Relaxed structures from a DFT study of the intrinsic stacking fault on (111) in a random fcc Ir0.75Pt0.25 alloy

They can include metastable forms and reference structures, such as a clean host or a free molecule. Learned potentials proposed many of the starting structures, and made any amorphous part.

The alloy (54 Ir and 18 Pt atoms), relaxed in r2SCAN:
72
Lattice="8.207 -4.7383 0 0 9.4767 0 -1.3678 0.7897 13.428" pbc="T T T"
Pt 5.471 -3.141 1.113
Ir 6.851 -0.786 1.141
Ir 2.703 1.59 1.137
Pt 5.459 1.562 1.131
Pt 6.854 3.929 1.138
Ir 1.374 3.964 1.145
Ir 4.064 3.96 1.093
Ir 0.024 6.296 1.147
Ir 2.73 6.321 1.144
Ir 1.381 -0.784 1.191
Ir 4.079 -0.793 1.169
Ir 0.03 1.608 1.155
Ir 4.118 -2.334 3.386
Ir 6.865 -2.327 3.368
Ir 0.029 0.018 3.376
Ir 2.747 0.002 3.368
Ir 5.482 -0.022 3.39
Ir 6.876 2.343 3.409
Ir 1.35 2.375 3.382
Pt 4.089 2.363 3.388
Ir -0.011 4.727 3.365
Ir 2.72 4.731 3.354
Pt 5.48 4.75 3.378
Pt 1.384 7.098 3.384
Pt 6.88 -3.917 5.611
Ir 2.739 -1.561 5.612
Ir 5.465 -1.561 5.582
Ir 4.096 0.746 5.634
Ir 1.407 0.805 5.567
Ir 6.847 0.777 5.579
Pt 5.468 3.124 5.632
Ir 0.033 3.177 5.576
Ir 2.701 3.157 5.61
Ir 1.338 5.521 5.619
Pt 4.069 5.542 5.618
Ir 0.019 7.875 5.581
Pt 1.374 -0.769 7.826
Ir 4.107 -0.8 7.835
Pt 6.837 -0.801 7.826
Ir 0.007 1.605 7.844
Ir 2.76 1.591 7.821
Ir 1.391 3.954 7.77
Ir 0.005 6.324 7.833
Ir 2.724 6.325 7.85
Ir 5.458 1.552 7.87
Ir 4.074 3.932 7.871
Pt 6.82 3.944 7.855
Ir 5.441 6.317 7.874
Pt 1.358 2.353 10.04
Ir -0.013 9.462 10.038
Ir 6.806 -2.393 10.066
Ir 4.12 -2.348 10.067
Ir 2.754 -0.026 10.069
Ir 5.438 0.003 10.078
Ir 4.121 2.34 10.075
Ir 6.815 2.367 10.065
Pt 2.738 4.75 10.056
Ir 5.472 4.726 10.076
Pt -0.019 4.755 10.079
Ir 1.37 7.133 10.057
Pt 6.833 -3.921 12.296
Ir 5.467 -1.558 12.274
Pt 1.39 0.79 12.317
Ir 4.126 0.775 12.278
Ir 6.818 0.775 12.335
Ir 5.449 3.14 12.267
Ir -0.001 3.193 12.337
Ir 2.743 3.181 12.305
Ir 1.381 5.511 12.331
Ir 4.082 5.523 12.275
Pt -0.007 7.869 12.307
Ir 2.755 7.874 12.276

The alloy (54 Ir and 18 Pt atoms), relaxed in r2SCAN:
72
Lattice="8.207 -4.7383 0 0 9.4767 0 0 -1.5794 13.4257" pbc="T T T"
Pt 6.82 -3.938 1.118
Ir 5.445 -1.586 1.085
Ir 1.406 0.821 1.144
Ir 4.088 0.805 1.101
Pt 6.848 0.779 1.081
Ir 0.014 3.159 1.117
Ir 2.737 3.152 1.092
Ir 5.426 3.166 1.104
Ir 1.384 5.506 1.114
Ir 4.078 5.54 1.08
Pt 0.023 7.913 1.098
Ir 2.766 -1.572 1.164
Ir 4.107 -2.381 3.368
Ir 6.847 -2.363 3.387
Ir 0.022 0.035 3.395
Ir 2.706 -0.012 3.38
Pt 5.452 -0.015 3.38
Ir 1.359 2.354 3.372
Ir 4.095 2.359 3.36
Pt 6.843 2.393 3.366
Ir 0.038 4.723 3.381
Pt 2.756 4.723 3.382
Ir 5.484 4.758 3.386
Ir 1.384 7.103 3.366
Ir 6.833 -3.926 5.58
Ir 2.775 -1.571 5.58
Ir 5.471 -1.617 5.644
Ir 1.402 0.804 5.591
Ir 4.072 0.78 5.621
Pt 6.84 0.757 5.637
Ir 2.711 3.147 5.633
Ir 0.011 3.152 5.592
Pt 5.438 3.171 5.632
Ir 1.388 5.506 5.591
Ir 4.108 5.546 5.624
Pt 0.033 7.922 5.625
Ir 5.475 -3.168 7.825
Pt 8.206 -3.181 7.825
Ir 1.386 -0.763 7.834
Ir 4.135 -0.769 7.814
Ir 2.756 1.586 7.782
Ir 1.373 3.949 7.814
Pt 2.745 6.344 7.837
Ir 6.829 -0.821 7.869
Ir 5.446 1.572 7.858
Pt 8.196 1.578 7.854
Ir 6.809 3.949 7.872
Ir 4.084 3.962 7.852
Ir 8.176 -4.763 10.08
Ir 4.128 -2.396 10.089
Ir 6.803 -2.358 10.084
Pt 2.724 -0.019 10.057
Ir 5.488 -0.021 10.072
Ir 8.178 0.004 10.069
Pt 1.354 2.389 10.085
Pt 4.117 2.378 10.078
Ir 6.838 2.361 10.085
Ir 2.747 4.756 10.07
Ir 5.495 4.761 10.067
Ir 1.355 7.086 10.055
Ir 6.83 -3.895 12.283
Pt 2.741 -1.596 12.307
Ir 5.47 -1.579 12.275
Ir 8.193 -1.591 12.292
Ir 1.346 0.821 12.341
Ir 4.114 0.794 12.326
Ir 6.787 0.793 12.267
Ir 2.75 3.142 12.333
Ir 5.457 3.159 12.297
Pt 8.196 3.183 12.271
Pt 1.375 5.484 12.284
Ir 4.141 5.495 12.303

The alloy (54 Ir and 18 Pt atoms), relaxed in r2SCAN:
72
Lattice="8.207 -4.7383 0 0 9.4767 0 1.3678 0.7897 13.4252" pbc="T T T"
Ir 5.436 -1.566 1.115
Ir 8.223 -1.581 1.1
Ir 4.092 0.79 1.096
Pt 6.846 0.774 1.091
Pt 8.23 3.145 1.106
Ir 2.754 3.154 1.124
Ir 5.433 3.17 1.069
Ir 1.396 5.474 1.106
Ir 4.096 5.523 1.086
Pt 6.828 5.558 1.094
Ir 2.767 7.902 1.126
Ir 1.403 0.827 1.155
Ir 8.226 -3.14 3.318
Ir 4.104 -0.79 3.344
Ir 2.731 1.589 3.335
Pt 5.483 1.575 3.347
Ir 1.355 3.929 3.337
Ir 4.091 3.963 3.341
Pt 6.836 3.954 3.34
Pt 2.721 6.328 3.341
Ir 5.466 6.339 3.34
Ir 1.379 8.705 3.337
Ir 6.85 -0.824 3.365
Ir 8.23 1.553 3.367
Ir 5.457 -1.561 5.589
Ir 8.205 -1.543 5.588
Pt 1.392 0.815 5.612
Ir 4.117 0.787 5.606
Ir 6.831 0.768 5.64
Ir 5.432 3.146 5.638
Pt 8.208 3.12 5.615
Ir 2.756 3.19 5.569
Ir 1.373 5.508 5.624
Ir 4.095 5.524 5.628
Pt 6.824 5.552 5.629
Ir 2.772 7.883 5.599
Ir 6.845 -0.802 7.835
Ir 2.746 1.6 7.842
Ir 5.5 1.598 7.82
Pt 1.367 3.922 7.839
Ir 4.12 3.955 7.799
Ir 2.743 6.32 7.814
Ir 8.175 -3.163 7.886
Pt 4.113 -0.766 7.852
Ir 8.198 1.548 7.875
Ir 6.811 3.939 7.87
Ir 5.454 6.332 7.862
Pt 1.348 8.685 7.863
Ir 6.857 -2.348 10.066
Ir 2.722 -0.014 10.057
Ir 5.497 -0.025 10.071
Ir 8.171 0.005 10.092
Ir 1.337 2.342 10.066
Ir 6.861 2.346 10.065
Pt 4.099 2.351 10.065
Pt 5.484 4.749 10.08
Ir 8.202 4.729 10.076
Pt 2.717 4.757 10.084
Ir 1.344 7.109 10.06
Ir 4.108 7.13 10.069
Ir 5.507 -1.609 12.313
Ir 8.195 -1.521 12.292
Pt 1.36 0.812 12.287
Pt 4.111 0.779 12.32
Ir 6.842 0.793 12.284
Ir 2.724 3.187 12.345
Ir 5.484 3.167 12.343
Ir 8.161 3.157 12.275
Ir 1.357 5.513 12.309
Ir 4.123 5.509 12.339
Ir 6.827 5.533 12.308
Pt 2.748 7.848 12.293

The alloy (54 Ir and 18 Pt atoms), relaxed in r2SCAN:
72
Lattice="8.207 -4.7383 0 0 9.4767 0 -1.3678 0.7897 13.4244" pbc="T T T"
Pt 6.825 -3.913 1.099
Ir 2.762 -1.574 1.143
Ir 5.437 -1.564 1.132
Ir 4.079 0.791 1.103
Pt 6.844 0.778 1.102
Ir 0.014 3.155 1.113
Ir 2.743 3.15 1.139
Ir 5.426 3.172 1.079
Ir 1.401 5.478 1.121
Ir 4.096 5.524 1.093
Pt 0.026 7.883 1.116
Ir 1.393 0.825 1.159
Ir 5.474 -3.124 3.341
Ir 4.11 -0.779 3.336
Ir 0.012 1.609 3.334
Pt 5.46 1.577 3.329
Ir 1.361 3.926 3.336
Ir 4.077 3.94 3.331
Pt 6.838 3.952 3.314
Pt 2.757 6.318 3.339
Ir 1.399 -0.776 3.351
Ir 6.854 -0.812 3.369
Ir 2.714 1.582 3.364
Ir 0.051 6.288 3.357
Ir 2.768 0.004 5.547
Ir 0.019 4.717 5.547
Ir 6.839 -2.353 5.566
Ir 4.091 -2.34 5.611
Pt 0.029 0.019 5.563
Ir 5.447 -0.032 5.578
Pt 6.847 2.318 5.598
Ir 1.381 2.383 5.586
Ir 4.087 2.356 5.597
Ir 2.71 4.745 5.593
Pt 5.436 4.753 5.565
Ir 1.379 7.083 5.581
Ir 4.11 -0.789 7.843
Pt 6.841 -0.785 7.842
Ir -0.005 1.608 7.84
Ir 2.738 1.598 7.823
Ir 1.385 3.947 7.797
Ir 4.075 3.932 7.849
Ir 0.022 6.312 7.849
Ir 2.744 6.307 7.831
Pt 1.384 -0.783 7.854
Ir 5.447 1.583 7.872
Pt 6.817 3.957 7.862
Ir 5.451 6.325 7.862
Ir 6.813 -2.39 10.08
Ir 4.128 -2.346 10.07
Ir 2.765 -0.029 10.079
Ir 5.439 0.009 10.104
Pt 1.358 2.349 10.082
Ir 4.12 2.35 10.074
Ir 6.812 2.37 10.065
Pt 2.749 4.748 10.081
Ir 5.465 4.739 10.085
Pt -0.015 4.759 10.108
Ir 1.38 7.119 10.088
Ir -0.006 9.464 10.064
Pt 6.828 -3.93 12.285
Ir 5.461 -1.528 12.285
Pt 1.38 0.773 12.322
Ir 4.107 0.789 12.278
Ir 6.825 0.779 12.312
Ir -0.012 3.19 12.342
Ir 2.751 3.168 12.335
Ir 5.424 3.159 12.264
Ir 1.385 5.511 12.336
Ir 4.086 5.532 12.301
Pt 0.003 7.851 12.293
Ir 2.768 7.872 12.304

The alloy (54 Ir and 18 Pt atoms), relaxed in r2SCAN:
72
Lattice="8.207 -4.7383 0 0 9.4767 0 0 -1.5794 13.4268" pbc="T T T"
Pt 6.822 -3.914 1.106
Ir 2.762 -1.572 1.138
Ir 5.439 -1.565 1.117
Ir 1.396 0.821 1.145
Ir 4.089 0.795 1.112
Pt 6.848 0.783 1.102
Ir 2.748 3.148 1.13
Ir 0.016 3.152 1.113
Ir 5.432 3.178 1.073
Ir 1.395 5.482 1.107
Ir 4.098 5.531 1.091
Pt 0.021 7.884 1.12
Ir 4.107 -0.787 3.345
Ir 0.019 1.621 3.345
Pt 5.454 1.567 3.346
Ir 1.358 3.932 3.343
Ir 4.082 3.941 3.338
Pt 6.844 3.956 3.336
Pt 2.754 6.312 3.344
Ir 5.477 -3.125 3.358
Ir 1.4 -0.775 3.357
Ir 6.851 -0.809 3.364
Ir 2.711 1.581 3.366
Ir 0.049 6.288 3.373
Ir 4.114 -2.356 5.574
Ir 6.83 -2.347 5.554
Pt 0.032 0.029 5.578
Ir 2.765 0.011 5.555
Ir 5.461 -0.047 5.607
Pt 6.833 2.335 5.588
Ir 1.394 2.387 5.554
Ir 4.073 2.359 5.588
Ir 0.01 4.74 5.551
Ir 2.706 4.737 5.597
Pt 5.444 4.749 5.585
Ir 1.385 7.084 5.551
Ir 6.823 -3.938 7.848
Pt 2.742 -1.58 7.792
Ir 5.464 -1.579 7.812
Pt 8.202 -1.586 7.785
Ir 1.38 0.815 7.802
Ir 4.124 0.807 7.775
Ir 6.818 0.784 7.837
Ir 2.762 3.169 7.765
Ir 5.453 3.169 7.836
Pt 8.199 3.163 7.835
Ir 1.369 5.505 7.818
Ir 4.107 5.507 7.848
Ir 8.183 -4.748 10.064
Ir 4.124 -2.402 10.089
Ir 6.806 -2.379 10.1
Pt 2.721 -0.023 10.095
Ir 5.494 -0.03 10.065
Ir 8.186 0.036 10.068
Pt 1.349 2.388 10.095
Pt 4.116 2.37 10.082
Ir 6.851 2.35 10.087
Ir 5.483 4.75 10.082
Ir 2.734 4.78 10.057
Ir 1.35 7.073 10.067
Ir 6.824 -3.899 12.293
Pt 2.751 -1.588 12.339
Ir 5.473 -1.576 12.294
Ir 8.19 -1.596 12.315
Ir 4.116 0.798 12.349
Ir 6.788 0.786 12.272
Ir 2.747 3.137 12.349
Ir 5.448 3.164 12.315
Pt 8.195 3.185 12.295
Pt 1.375 5.48 12.309
Ir 4.131 5.498 12.314
Ir 1.355 0.823 12.357

The alloy (54 Ir and 18 Pt atoms), relaxed in r2SCAN:
72
Lattice="8.207 -4.7383 0 0 9.4767 0 1.3678 0.7897 13.4281" pbc="T T T"
Ir 5.435 -1.564 1.121
Ir 8.215 -1.588 1.115
Ir 4.088 0.796 1.127
Pt 6.846 0.781 1.12
Ir 2.746 3.147 1.124
Pt 8.229 3.15 1.144
Ir 5.431 3.178 1.077
Ir 1.393 5.488 1.121
Ir 4.094 5.532 1.099
Pt 6.82 5.555 1.126
Ir 2.761 7.905 1.14
Ir 1.393 0.819 1.158
Ir 8.23 -3.123 3.344
Ir 4.113 -0.788 3.341
Ir 1.359 3.93 3.33
Ir 4.08 3.944 3.324
Pt 6.839 3.961 3.348
Pt 2.746 6.31 3.342
Ir 1.398 8.699 3.349
Ir 6.851 -0.812 3.362
Ir 8.253 1.548 3.377
Ir 2.714 1.579 3.363
Pt 5.456 1.574 3.351
Ir 5.473 6.357 3.356
Ir 6.829 -2.346 5.563
Ir 2.764 0.01 5.559
Ir 5.458 -0.048 5.617
Ir 8.217 0.001 5.566
Pt 6.832 2.333 5.605
Ir 1.393 2.388 5.556
Ir 4.069 2.357 5.59
Ir 2.708 4.734 5.601
Pt 5.443 4.747 5.599
Pt 8.241 4.77 5.601
Ir 1.387 7.086 5.568
Ir 4.111 7.12 5.589
Ir 2.756 3.162 7.739
Ir 5.479 -1.589 7.809
Pt 8.21 -1.593 7.785
Ir 1.376 0.815 7.823
Ir 4.136 0.81 7.794
Ir 6.833 0.762 7.836
Ir 5.441 3.148 7.838
Pt 8.187 3.154 7.83
Ir 1.373 5.522 7.799
Ir 4.091 5.53 7.816
Pt 2.74 7.914 7.795
Ir 6.806 5.532 7.851
Ir 8.161 -3.184 10.045
Ir 4.117 -0.82 10.027
Pt 2.735 1.549 10.012
Ir 5.506 1.568 10.026
Ir 2.734 6.336 10.031
Ir 5.474 6.344 10.039
Ir 1.352 8.654 10.047
Ir 6.799 -0.781 10.065
Ir 8.203 1.588 10.068
Pt 1.347 3.95 10.054
Pt 4.122 3.954 10.06
Ir 6.857 3.952 10.083
Ir 5.503 -1.594 12.315
Ir 8.191 -1.549 12.313
Pt 1.341 0.814 12.305
Pt 4.133 0.801 12.324
Ir 6.866 0.784 12.287
Ir 8.172 3.147 12.285
Ir 5.485 3.176 12.34
Ir 1.371 5.522 12.318
Ir 4.11 5.511 12.32
Ir 6.801 5.52 12.293
Pt 2.737 7.874 12.296
Ir 2.732 3.195 12.374

The alloy (54 Ir and 18 Pt atoms), relaxed in r2SCAN:
72
Lattice="8.2069 -4.7383 0 0 9.4765 0 -1.3678 0.7897 13.4279" pbc="T T T"
Ir 1.351 -0.777 1.146
Ir 0.044 1.565 1.1
Ir 5.472 1.556 1.148
Ir 1.331 3.931 1.117
Pt 4.098 3.917 1.138
Ir 6.866 3.951 1.15
Pt 2.716 6.333 1.14
Pt 5.481 -3.155 1.15
Ir 4.119 -0.763 1.153
Ir 6.855 -0.743 1.153
Ir 2.718 1.565 1.152
Ir -0.017 6.325 1.164
Ir 2.755 -0.03 3.346
Ir 5.472 -0.005 3.349
Pt 6.832 -2.359 3.385
Ir 6.82 2.339 3.372
Pt 1.396 2.386 3.384
Ir 4.143 2.366 3.352
Ir 5.443 4.717 3.415
Ir 0.005 4.768 3.363
Ir 2.753 4.768 3.381
Ir 1.362 7.108 3.383
Ir 4.074 7.116 3.427
Pt -0.006 9.464 3.385
Ir 5.476 -1.609 5.586
Ir 1.335 0.755 5.627
Pt 4.116 0.77 5.567
Ir 6.823 0.79 5.576
Ir -0.01 3.142 5.615
Pt 2.756 3.171 5.608
Ir 5.502 3.176 5.6
Pt 1.349 5.533 5.619
Ir 6.833 5.525 5.635
Ir 4.135 5.552 5.612
Ir -0.023 7.899 5.607
Ir 2.706 7.887 5.581
Pt 4.086 -0.812 7.832
Pt 6.86 -0.779 7.823
Pt 2.712 1.571 7.844
Ir 5.498 1.632 7.798
Ir 4.125 3.988 7.84
Ir 6.835 3.969 7.827
Ir 0.011 6.333 7.838
Ir 5.48 6.294 7.847
Ir 1.325 8.658 7.83
Ir -0.004 1.567 7.85
Ir 1.37 3.955 7.88
Ir 2.732 6.301 7.859
Pt 6.866 2.381 10.039
Ir 6.86 -2.404 10.061
Ir -0.006 0.015 10.051
Ir 2.706 -0.033 10.081
Pt 5.473 0.001 10.067
Ir 1.324 2.389 10.066
Pt 4.071 2.371 10.054
Ir 0.033 4.735 10.089
Ir 2.723 4.746 10.069
Ir 5.469 4.782 10.052
Ir 1.399 7.115 10.066
Ir 4.088 7.069 10.056
Ir 6.839 -3.948 12.304
Pt 5.479 -1.582 12.304
Pt 1.378 0.787 12.3
Ir 4.107 0.78 12.344
Ir 6.868 0.793 12.343
Ir 0.019 3.178 12.306
Ir 2.728 3.17 12.3
Pt 5.468 3.163 12.318
Ir 1.365 5.531 12.262
Ir 4.091 5.524 12.262
Ir 0.011 7.892 12.293
Ir 2.733 7.89 12.261

The alloy (54 Ir and 18 Pt atoms), relaxed in r2SCAN:
72
Lattice="8.2069 -4.7383 0 0 9.4765 0 0 -1.5794 13.4296" pbc="T T T"
Pt 6.856 -3.948 1.103
Ir 2.726 -1.559 1.088
Ir 5.463 -1.538 1.122
Ir 1.392 0.798 1.083
Ir 4.113 0.779 1.111
Ir 6.859 0.769 1.147
Ir 2.718 3.138 1.115
Pt 5.479 3.142 1.117
Ir 0.023 3.177 1.131
Ir 1.343 5.525 1.089
Pt 4.079 5.546 1.099
Ir 0.038 7.879 1.078
Ir 6.836 -2.342 3.349
Ir 5.507 0.007 3.331
Pt 8.191 -4.742 3.379
Ir 4.138 -2.38 3.371
Pt 2.756 0.017 3.38
Ir 8.194 -0.023 3.397
Ir 1.365 2.399 3.352
Ir 4.108 2.402 3.356
Ir 6.81 2.351 3.396
Ir 2.748 4.715 3.375
Ir 5.447 4.741 3.444
Pt 1.381 7.078 3.373
Ir 6.844 -3.972 5.598
Ir 2.707 -1.611 5.64
Pt 5.482 -1.59 5.589
Ir 8.201 -1.577 5.581
Ir 1.354 0.771 5.633
Pt 4.119 0.802 5.621
Ir 6.872 0.816 5.61
Pt 2.717 3.158 5.63
Ir 5.501 3.185 5.609
Ir 8.206 3.161 5.649
Ir 1.346 5.537 5.619
Ir 4.07 5.522 5.584
Pt 5.45 -3.182 7.842
Ir 1.364 -0.793 7.843
Ir 6.863 -0.74 7.791
Pt 0.014 1.596 7.827
Ir 5.497 1.621 7.825
Ir 8.206 1.602 7.824
Ir 6.85 3.925 7.838
Ir 1.372 3.968 7.831
Ir 2.693 6.289 7.831
Pt 4.085 -0.794 7.856
Ir 2.736 1.591 7.881
Ir 4.104 3.935 7.853
Pt 0.037 4.746 10.049
Ir 4.073 -2.401 10.099
Pt 6.842 -2.365 10.087
Ir 0.013 -0.039 10.077
Ir 2.688 0.021 10.076
Pt 5.438 0.008 10.07
Ir 1.404 2.36 10.102
Ir 4.086 2.379 10.08
Ir 6.832 2.412 10.051
Ir 2.767 4.741 10.072
Ir 5.448 4.696 10.065
Ir 1.367 7.119 10.061
Ir 5.451 3.146 12.239
Pt 6.829 -3.959 12.298
Pt 2.741 -1.571 12.287
Ir 5.466 -1.579 12.341
Ir 1.353 0.803 12.304
Ir 4.064 0.811 12.306
Pt 6.85 0.783 12.294
Ir 0.022 3.147 12.341
Ir 2.723 3.147 12.288
Ir 1.407 5.51 12.32
Ir 4.109 5.522 12.282
Ir 0.009 7.873 12.281

The alloy (54 Ir and 18 Pt atoms), relaxed in r2SCAN:
72
Lattice="8.2069 -4.7383 0 0 9.4765 0 1.3678 0.7897 13.4269" pbc="T T T"
Ir 5.466 -1.548 1.136
Ir 8.239 -1.55 1.111
Ir 6.855 0.75 1.14
Ir 1.389 0.799 1.057
Ir 4.11 0.763 1.104
Pt 5.461 3.137 1.111
Ir 2.698 3.161 1.093
Ir 8.245 3.153 1.105
Ir 1.344 5.547 1.107
Pt 4.086 5.54 1.091
Pt 6.856 5.514 1.103
Ir 2.739 7.91 1.111
Pt 8.198 -3.147 3.346
Ir 6.821 -0.79 3.329
Pt 2.77 1.598 3.341
Ir 5.482 1.569 3.324
Ir 8.195 1.561 3.321
Ir 1.369 3.986 3.347
Ir 4.11 3.966 3.337
Ir 2.732 6.306 3.335
Pt 1.353 8.664 3.338
Ir 4.135 -0.816 3.353
Ir 6.808 3.933 3.365
Ir 5.446 6.316 3.365
Ir 5.47 -1.586 5.588
Ir 8.233 -1.603 5.596
Ir 4.082 0.757 5.614
Pt 6.863 0.77 5.589
Ir 2.706 3.142 5.603
Pt 5.46 3.156 5.602
Ir 8.224 3.174 5.625
Ir 1.365 5.537 5.574
Pt 4.084 5.542 5.633
Ir 6.862 5.54 5.625
Ir 2.728 7.923 5.615
Ir 1.368 0.793 5.672
Ir 8.212 -3.181 7.844
Ir 4.065 -0.816 7.837
Ir 2.737 1.579 7.838
Ir 8.236 1.629 7.806
Pt 1.389 3.971 7.838
Ir 6.859 3.981 7.841
Ir 1.364 8.701 7.832
Pt 6.823 -0.81 7.854
Pt 5.454 1.574 7.868
Ir 4.11 3.956 7.895
Ir 2.744 6.339 7.853
Ir 5.474 6.303 7.857
Ir 6.823 -2.414 10.063
Ir 2.736 0.017 10.053
Ir 5.435 -0.039 10.095
Pt 8.201 0.005 10.088
Ir 1.381 2.334 10.061
Ir 4.054 2.392 10.068
Pt 6.809 2.381 10.076
Ir 2.773 4.735 10.097
Ir 5.462 4.748 10.068
Ir 8.21 4.784 10.054
Pt 1.404 7.12 10.063
Ir 4.139 7.103 10.066
Ir 6.816 5.515 12.25
Ir 5.473 -1.58 12.294
Pt 8.199 -1.589 12.312
Ir 1.38 0.772 12.282
Pt 4.114 0.796 12.294
Ir 2.728 3.176 12.312
Ir 5.429 3.179 12.316
Pt 8.217 3.153 12.32
Ir 1.392 5.526 12.35
Ir 4.086 5.523 12.294
Ir 2.771 7.888 12.325
Ir 6.837 0.79 12.355

The alloy (54 Ir and 18 Pt atoms), relaxed in r2SCAN:
72
Lattice="8.2069 -4.7383 0 0 9.4765 0 -1.3678 0.7897 13.4262" pbc="T T T"
Ir 2.737 -1.566 1.124
Ir 5.466 -1.54 1.14
Ir 1.387 0.801 1.066
Ir 4.12 0.768 1.114
Ir 6.859 0.753 1.147
Pt 5.46 3.139 1.123
Ir 0.032 3.199 1.122
Ir 2.707 3.159 1.102
Ir 1.342 5.546 1.118
Pt 4.084 5.548 1.101
Pt 6.852 5.518 1.126
Ir 0.035 7.889 1.118
Ir 4.115 -0.817 3.33
Ir 6.841 -0.789 3.334
Pt -0.004 1.595 3.34
Pt 2.762 1.597 3.327
Ir 5.508 1.573 3.314
Ir 1.368 3.98 3.321
Ir 4.119 3.979 3.33
Ir 2.729 6.323 3.337
Pt 1.349 8.673 3.33
Ir 6.812 3.924 3.386
Ir -0.014 6.293 3.354
Ir 5.437 6.33 3.382
Ir 6.839 -2.406 5.568
Ir 0.004 0.002 5.622
Ir 2.696 -0.02 5.552
Pt 5.472 -0.009 5.555
Ir 1.323 2.362 5.599
Pt 4.123 2.37 5.579
Ir 6.874 2.383 5.576
Ir 0.005 4.741 5.56
Pt 2.722 4.738 5.565
Ir 5.501 4.753 5.587
Ir 1.362 7.123 5.602
Ir 4.104 7.099 5.567
Pt 4.082 -0.793 7.847
Ir -0.016 1.571 7.842
Pt 2.724 1.585 7.839
Ir 5.503 1.621 7.827
Ir 6.831 3.952 7.833
Ir 0.007 6.328 7.815
Ir 5.47 6.295 7.835
Ir 1.33 8.664 7.849
Pt 6.867 -0.786 7.853
Ir 1.384 3.957 7.865
Ir 4.121 3.978 7.869
Ir 2.723 6.311 7.857
Ir 6.85 -2.408 10.076
Ir 0.003 0.01 10.055
Ir 2.704 -0.031 10.112
Pt 5.467 -0.004 10.108
Ir 1.322 2.388 10.076
Pt 4.078 2.376 10.091
Pt 6.875 2.369 10.076
Ir 0.041 4.731 10.103
Ir 2.723 4.752 10.07
Ir 5.475 4.781 10.06
Ir 1.399 7.107 10.075
Ir 4.087 7.069 10.072
Pt 5.467 -1.591 12.317
Pt 1.371 0.793 12.297
Ir 4.092 0.79 12.347
Ir 6.865 0.788 12.344
Ir -0.015 3.175 12.301
Ir 2.69 3.177 12.302
Pt 5.484 3.16 12.329
Ir 1.357 5.518 12.286
Ir 4.084 5.51 12.25
Ir 6.855 5.511 12.28
Ir 0.042 7.889 12.316
Ir 2.74 7.884 12.292

The alloy (54 Ir and 18 Pt atoms), relaxed in r2SCAN:
72
Lattice="8.2069 -4.7383 0 0 9.4765 0 0 -1.5794 13.4266" pbc="T T T"
Pt 6.851 -3.962 1.117
Ir 2.74 -1.568 1.116
Ir 5.464 -1.539 1.127
Ir 1.385 0.802 1.07
Ir 4.115 0.773 1.114
Ir 6.859 0.753 1.13
Pt 5.456 3.135 1.137
Ir 0.034 3.201 1.125
Ir 2.704 3.157 1.086
Pt 4.09 5.544 1.111
Ir 1.349 5.551 1.109
Ir 0.042 7.893 1.129
Ir 4.121 -0.817 3.337
Ir 6.846 -0.792 3.329
Pt -0.001 1.588 3.347
Pt 2.764 1.594 3.343
Ir 5.51 1.568 3.331
Ir 1.37 3.975 3.325
Ir 4.123 3.981 3.349
Ir 2.729 6.324 3.35
Ir 5.439 -3.147 3.392
Pt 1.354 -0.812 3.354
Ir 8.191 1.545 3.365
Ir 6.813 3.925 3.389
Ir 6.847 -2.403 5.541
Pt 5.487 -0.018 5.544
Ir 8.198 -4.742 5.617
Ir 4.074 -2.377 5.563
Ir 2.699 -0.04 5.588
Ir 8.2 0.001 5.564
Ir 1.362 2.346 5.597
Pt 4.119 2.382 5.572
Ir 6.86 2.387 5.57
Pt 2.719 4.74 5.561
Ir 5.5 4.765 5.59
Ir 1.346 7.11 5.592
Ir 6.839 -3.999 7.802
Ir 2.712 -1.589 7.808
Pt 5.459 -1.597 7.793
Ir 1.353 0.788 7.829
Pt 4.078 0.809 7.817
Ir 6.854 0.838 7.789
Pt 0.009 3.169 7.785
Ir 2.728 3.182 7.849
Ir 5.477 3.17 7.82
Ir 4.104 5.514 7.829
Ir 1.384 5.556 7.804
Ir -0.001 7.894 7.819
Ir 5.453 4.726 10.047
Ir 4.07 -2.394 10.081
Pt 6.843 -2.391 10.101
Ir 0.025 -0.016 10.064
Ir 2.709 -0.01 10.077
Pt 5.453 0.01 10.097
Ir 1.411 2.342 10.099
Ir 4.098 2.397 10.096
Ir 6.834 2.412 10.05
Ir 2.749 4.737 10.073
Pt 0.024 4.754 10.085
Ir 1.362 7.124 10.062
Pt 6.836 -3.958 12.332
Pt 2.744 -1.579 12.309
Ir 1.352 0.806 12.311
Ir 4.061 0.811 12.313
Ir 5.456 3.148 12.255
Ir 0.025 3.156 12.349
Ir 2.723 3.158 12.298
Ir 1.404 5.522 12.337
Ir 4.109 5.519 12.297
Ir 0.015 7.882 12.288
Ir 5.463 -1.577 12.352
Pt 6.851 0.797 12.35
